Relaxed structures: Fd-3m Si(100) on Fm-3m Ar(100)

9 cells of Si(100) on 10 of Ar(100), with [01-1] along [01-2]; the film is strained by +0.5% and +0.5% in the plane and −0.4% along its normal. The learned potential PET-MAD placed the film on the substrate, for up to three pairs of terminations. DFT then relaxed up to 6 Å on each side of the interface, with the rest of the substrate held and the rest of the film rigid, and the same atoms of each slab alone.

The interface (Ar70H18Si153), relaxed in r2SCAN+rVV10:
241
Lattice="3.6603 10.981 0 -10.981 3.6603 0 0 0 56" pbc="T T F"
Ar -7.377 3.652 6.815
Ar -3.716 3.652 6.815
Ar -0.056 3.652 6.815
Ar -7.377 7.312 6.815
Ar -3.716 7.312 6.815
Ar -0.056 7.312 6.815
Ar -7.377 10.973 6.815
Ar -3.716 10.973 6.815
Ar -0.056 10.973 6.815
Ar 3.604 10.973 6.815
Ar -1.859 1.823 9.555
Ar -9.18 5.484 9.555
Ar -5.52 5.484 9.555
Ar -1.859 5.484 9.555
Ar 1.801 5.484 9.555
Ar -5.52 9.144 9.555
Ar -1.859 9.144 9.555
Ar 1.801 9.144 9.555
Ar -5.52 12.804 9.555
Ar -1.859 12.804 9.555
Ar 0 0 12.283
Ar -7.321 3.66 12.283
Ar -3.66 3.66 12.283
Ar 0 3.66 12.283
Ar -7.321 7.321 12.283
Ar -3.66 7.321 12.283
Ar 0 7.321 12.283
Ar -7.321 10.981 12.283
Ar -3.66 10.981 12.283
Ar 0 10.981 12.283
Ar -5.49 1.83 14.871
Ar -1.83 1.83 14.871
Ar -9.151 5.49 14.871
Ar -5.491 5.49 14.871
Ar -1.83 5.49 14.871
Ar 1.83 5.49 14.871
Ar -5.491 9.151 14.871
Ar -1.83 9.151 14.871
Ar 1.83 9.151 14.871
Ar -5.491 12.811 14.871
Ar 0 0 17.459
Ar -7.321 3.66 17.459
Ar -3.66 3.66 17.459
Ar 0 3.66 17.459
Ar -7.321 7.321 17.459
Ar -3.66 7.321 17.459
Ar 0 7.321 17.459
Ar -7.321 10.981 17.459
Ar -3.66 10.981 17.459
Ar 0 10.981 17.459
Ar -1.766 12.63 20.136
Ar -1.654 1.69 20.218
Ar -1.696 5.304 20.194
Ar -5.34 5.41 20.214
Ar -8.945 5.717 20.197
Ar -1.8 8.943 20.242
Ar -5.493 9.241 20.215
Ar -5.422 13.009 20.2
Ar 1.866 9.097 20.305
Ar 1.759 5.604 21.155
Ar -3.538 3.227 22.794
Ar -6.981 3.462 22.901
Ar -6.839 7.352 22.981
Ar -3.329 10.65 23.041
Ar -3.286 6.823 23.051
Ar -6.991 11.568 23.07
Ar -10.322 4.39 23.187
Ar -0.379 4.127 23.907
Ar 1.03 10.923 23.901
Ar 0.147 7.579 23.96
Si -4.774 12.899 26.145
Si -7.238 5.574 26.244
Si -3.943 4.455 26.409
Si -4.815 8.855 26.393
Si -8.196 9.954 26.358
Si -1.466 11.866 26.405
Si -9.339 6.328 26.829
Si -2.676 8.146 26.806
Si -6.898 13.541 26.836
Si -3.617 2.363 27.471
Si -7.446 3.589 27.523
Si 1.293 4.884 27.493
Si -2.432 5.91 27.479
Si -6.072 7.202 27.491
Si 2.451 8.333 27.48
Si -1.144 9.793 27.481
Si -4.827 10.941 27.486
Si 0.088 1.095 27.585
Si -5.535 2.986 28.815
Si 0.652 9.06 28.85
Si -1.802 1.743 28.861
Si -0.573 5.403 28.857
Si -4.285 6.563 28.906
Si -7.833 7.898 28.91
Si -3.024 10.36 28.906
Si -6.659 11.422 28.911
Si -9.098 4.175 29.055
Si -1.185 3.571 30.237
Si 0.036 7.236 30.233
Si -3.639 8.457 30.228
Si 1.258 10.889 30.234
Si -4.866 4.747 30.273
Si -8.488 6.066 30.29
Si -7.298 9.678 30.321
Si -2.396 12.156 30.275
Si -6.085 13.284 30.295
Si 0.64 2.963 31.621
Si -3.02 4.183 31.621
Si -6.68 5.403 31.621
Si 1.861 6.624 31.621
Si -1.8 7.844 31.621
Si -5.46 9.064 31.621
Si 3.081 10.284 31.621
Si -0.58 11.504 31.621
Si -4.24 12.724 31.621
Si 0.03 1.133 32.974
Si -3.63 2.353 32.974
Si -7.29 3.573 32.974
Si 1.251 4.793 32.974
Si -2.41 6.013 32.974
Si -6.07 7.234 32.974
Si 2.471 8.454 32.974
Si -1.19 9.674 32.974
Si -4.85 10.894 32.974
Si -1.8 1.743 34.327
Si -5.46 2.963 34.327
Si -9.12 4.183 34.327
Si -0.58 5.404 34.327
Si -4.24 6.624 34.327
Si -7.9 7.844 34.327
Si 0.64 9.064 34.327
Si -3.02 10.284 34.327
Si -6.68 11.504 34.327
Si -1.19 3.573 35.68
Si -4.85 4.793 35.68
Si -8.51 6.013 35.68
Si 0.03 7.234 35.68
Si -3.63 8.454 35.68
Si -7.29 9.674 35.68
Si 1.251 10.894 35.68
Si -2.41 12.114 35.68
Si -6.07 13.334 35.68
Si 0.64 2.963 37.032
Si -3.02 4.183 37.032
Si -6.68 5.403 37.032
Si 1.861 6.624 37.032
Si -1.8 7.844 37.032
Si -5.46 9.064 37.032
Si 3.081 10.284 37.032
Si -0.58 11.504 37.032
Si -4.24 12.724 37.032
Si 0.03 1.133 38.385
Si -3.63 2.353 38.385
Si -7.29 3.573 38.385
Si 1.251 4.793 38.385
Si -2.41 6.013 38.385
Si -6.07 7.234 38.385
Si 2.471 8.454 38.385
Si -1.19 9.674 38.385
Si -4.85 10.894 38.385
Si -1.8 1.743 39.738
Si -5.46 2.963 39.738
Si -9.12 4.183 39.738
Si -0.58 5.404 39.738
Si -4.24 6.624 39.738
Si -7.9 7.844 39.738
Si 0.64 9.064 39.738
Si -3.02 10.284 39.738
Si -6.68 11.504 39.738
Si -1.19 3.573 41.091
Si -4.85 4.793 41.091
Si -8.51 6.013 41.091
Si 0.03 7.234 41.091
Si -3.63 8.454 41.091
Si -7.29 9.674 41.091
Si 1.251 10.894 41.091
Si -2.41 12.114 41.091
Si -6.07 13.334 41.091
Si 0.64 2.963 42.444
Si -3.02 4.183 42.444
Si -6.68 5.403 42.444
Si 1.861 6.624 42.444
Si -1.8 7.844 42.444
Si -5.46 9.064 42.444
Si 3.081 10.284 42.444
Si -0.58 11.504 42.444
Si -4.24 12.724 42.444
Si 0.032 1.133 43.792
Si -3.628 2.353 43.792
Si -7.288 3.573 43.792
Si 1.252 4.793 43.792
Si -2.408 6.013 43.792
Si -6.068 7.233 43.792
Si 2.473 8.453 43.792
Si -1.188 9.673 43.792
Si -4.848 10.893 43.792
Si -1.805 1.72 45.143
Si -5.465 2.94 45.143
Si -9.125 4.16 45.143
Si -0.585 5.38 45.143
Si -4.245 6.601 45.143
Si -7.905 7.821 45.143
Si 0.636 9.041 45.143
Si -3.025 10.261 45.143
Si -6.685 11.481 45.143
Si -1.197 3.548 46.494
Si -4.857 4.768 46.494
Si -8.517 5.988 46.494
Si 0.024 7.208 46.494
Si -3.637 8.428 46.494
Si -7.297 9.648 46.494
Si 1.244 10.868 46.494
Si -2.417 12.088 46.494
Si -6.077 13.309 46.494
Si 0.737 3.244 47.781
Si -2.923 4.464 47.781
Si -6.584 5.684 47.781
Si 1.957 6.905 47.781
Si -1.703 8.125 47.781
Si -5.364 9.345 47.781
Si 3.177 10.565 47.781
Si -0.483 11.785 47.781
Si -4.144 13.005 47.781
H -0.025 0.976 48.013
H -3.685 2.196 48.013
H -7.345 3.417 48.013
H 1.195 4.637 48.013
H -2.465 5.857 48.013
H -6.125 7.077 48.013
H 2.415 8.297 48.013
H -1.245 9.517 48.013
H -4.905 10.737 48.013
H 0.561 2.7 49.15
H -3.099 3.92 49.15
H -6.76 5.14 49.15
H 1.781 6.36 49.15
H -1.879 7.58 49.15
H -5.539 8.801 49.15
H 3.001 10.021 49.15
H -0.659 11.241 49.15
H -4.319 12.461 49.15

The strained slab of Fd-3m Si(100) alone (H18Si153), relaxed in r2SCAN+rVV10:
171
Lattice="3.6603 10.981 0 -10.981 3.6603 0 0 0 36" pbc="T T F"
Si -9.778 6.424 6.437
Si -7.339 13.756 6.424
Si -6.383 9.365 6.639
Si -2.1 3.822 6.713
Si 1.2 6.838 6.723
Si 0.369 11.232 6.714
Si -7.657 5.774 7.106
Si -0.938 7.552 7.085
Si -5.253 13.004 7.108
Si 0.193 1.069 7.769
Si -3.62 2.346 7.765
Si 1.238 4.73 7.761
Si -2.451 5.895 7.771
Si -6.037 7.332 7.764
Si 2.496 8.504 7.76
Si -1.155 9.784 7.772
Si -4.888 10.786 7.765
Si -7.334 3.58 7.861
Si -1.699 1.704 9.086
Si -5.441 2.951 9.144
Si -4.242 6.619 9.139
Si -3.022 10.28 9.139
Si -0.566 5.317 9.188
Si -7.91 7.914 9.185
Si 0.7 9.114 9.187
Si -6.737 11.443 9.185
Si -9.133 4.181 9.319
Si -4.841 4.783 10.516
Si 0.052 7.221 10.508
Si -3.617 8.445 10.515
Si -2.4 12.107 10.516
Si -1.188 3.514 10.552
Si -8.483 6.048 10.566
Si -7.266 9.66 10.595
Si 1.284 10.93 10.552
Si -6.073 13.278 10.566
Si 0.656 2.952 11.899
Si -3.004 4.172 11.899
Si -6.665 5.393 11.899
Si 1.876 6.613 11.899
Si -1.784 7.833 11.899
Si -5.444 9.053 11.899
Si 3.096 10.273 11.899
Si -0.564 11.493 11.899
Si -4.224 12.713 11.899
Si 0.046 1.122 13.252
Si -3.614 2.342 13.252
Si -7.275 3.562 13.252
Si 1.266 4.782 13.252
Si -2.394 6.003 13.252
Si -6.055 7.223 13.252
Si 2.486 8.443 13.252
Si -1.174 9.663 13.252
Si -4.834 10.883 13.252
Si -1.784 1.732 14.605
Si -5.444 2.952 14.605
Si -9.105 4.172 14.605
Si -0.564 5.393 14.605
Si -4.224 6.613 14.605
Si -7.885 7.833 14.605
Si 0.656 9.053 14.605
Si -3.004 10.273 14.605
Si -6.665 11.493 14.605
Si -1.174 3.562 15.957
Si -4.834 4.782 15.957
Si -8.495 6.003 15.957
Si 0.046 7.223 15.957
Si -3.614 8.443 15.957
Si -7.275 9.663 15.957
Si 1.266 10.883 15.957
Si -2.394 12.103 15.957
Si -6.055 13.323 15.957
Si 0.656 2.952 17.31
Si -3.004 4.172 17.31
Si -6.665 5.393 17.31
Si 1.876 6.613 17.31
Si -1.784 7.833 17.31
Si -5.444 9.053 17.31
Si 3.096 10.273 17.31
Si -0.564 11.493 17.31
Si -4.224 12.713 17.31
Si 0.046 1.122 18.663
Si -3.614 2.342 18.663
Si -7.275 3.562 18.663
Si 1.266 4.782 18.663
Si -2.394 6.003 18.663
Si -6.055 7.223 18.663
Si 2.486 8.443 18.663
Si -1.174 9.663 18.663
Si -4.834 10.883 18.663
Si -1.784 1.732 20.016
Si -5.444 2.952 20.016
Si -9.105 4.172 20.016
Si -0.564 5.393 20.016
Si -4.224 6.613 20.016
Si -7.885 7.833 20.016
Si 0.656 9.053 20.016
Si -3.004 10.273 20.016
Si -6.665 11.493 20.016
Si -1.174 3.562 21.369
Si -4.834 4.782 21.369
Si -8.495 6.003 21.369
Si 0.046 7.223 21.369
Si -3.614 8.443 21.369
Si -7.275 9.663 21.369
Si 1.266 10.883 21.369
Si -2.394 12.103 21.369
Si -6.055 13.323 21.369
Si 0.656 2.952 22.721
Si -3.004 4.172 22.721
Si -6.665 5.393 22.721
Si 1.876 6.613 22.721
Si -1.784 7.833 22.721
Si -5.444 9.053 22.721
Si 3.096 10.273 22.721
Si -0.564 11.493 22.721
Si -4.224 12.713 22.721
Si 0.048 1.121 24.07
Si -3.612 2.342 24.07
Si -7.273 3.562 24.07
Si 1.268 4.782 24.07
Si -2.392 6.002 24.07
Si -6.053 7.222 24.07
Si 2.488 8.442 24.07
Si -1.172 9.662 24.07
Si -4.833 10.882 24.07
Si -1.789 1.709 25.421
Si -5.449 2.929 25.421
Si -9.11 4.149 25.421
Si -0.569 5.369 25.421
Si -4.229 6.589 25.421
Si -7.89 7.81 25.421
Si 0.651 9.03 25.421
Si -3.009 10.25 25.421
Si -6.67 11.47 25.421
Si -1.181 3.537 26.772
Si -4.841 4.757 26.772
Si -8.502 5.977 26.772
Si 0.039 7.197 26.772
Si -3.621 8.417 26.772
Si -7.282 9.637 26.772
Si 1.259 10.857 26.772
Si -2.401 12.077 26.772
Si -6.061 13.298 26.772
Si 0.752 3.233 28.058
Si -2.908 4.453 28.058
Si -6.568 5.673 28.058
Si 1.972 6.894 28.058
Si -1.688 8.114 28.058
Si -5.348 9.334 28.058
Si 3.193 10.554 28.058
Si -0.468 11.774 28.058
Si -4.128 12.994 28.058
H -0.009 0.965 28.291
H -3.67 2.185 28.291
H -7.33 3.405 28.291
H 1.211 4.626 28.291
H -2.449 5.846 28.291
H -6.11 7.066 28.291
H 2.431 8.286 28.291
H -1.229 9.506 28.291
H -4.89 10.726 28.291
H 0.577 2.689 29.428
H -3.084 3.909 29.428
H -6.744 5.129 29.428
H 1.797 6.349 29.428
H -1.863 7.57 29.428
H -5.524 8.79 29.428
H 3.017 10.01 29.428
H -0.643 11.23 29.428
H -4.304 12.45 29.428
